Relaxed structures from a DFT study of the 180° domain wall on (11-20) in wurtzite ZnSe

They can include metastable forms and reference structures, such as a clean host or a free molecule. Learned potentials proposed many of the starting structures, and made any amorphous part.

The unit cell (ZnSe), relaxed in r2SCAN+rVV10:
{"group": "P6_3mc", "cell": {"a": 4.101, "c": 6.433}, "sites": [["Se", "2b", "1/3", "2/3", 0.4409], ["Zn", "2b", "1/3", "2/3", 0.0591]]}

The unit cell (ZnSe), relaxed in LDA:
{"group": "P6_3mc", "cell": {"a": 4.046, "c": 6.346}, "sites": [["Se", "2b", "1/3", "2/3", 0.441], ["Zn", "2b", "1/3", "2/3", 0.059]]}

The unit cell (ZnSe), relaxed in HSE06:
{"group": "P6_3mc", "cell": {"a": 4.148, "c": 6.493}, "sites": [["Se", "2b", "1/3", "2/3", 0.441], ["Zn", "2b", "1/3", "2/3", 0.059]]}

The unit cell (ZnSe), relaxed in r2SCAN:
{"group": "P6_3mc", "cell": {"a": 4.12, "c": 6.463}, "sites": [["Se", "2b", "1/3", "2/3", 0.4408], ["Zn", "2b", "1/3", "2/3", 0.0592]]}

The unit cell (ZnSe), relaxed in PBEsol:
{"group": "P6_3mc", "cell": {"a": 4.096, "c": 6.419}, "sites": [["Se", "2b", "1/3", "2/3", 0.441], ["Zn", "2b", "1/3", "2/3", 0.059]]}
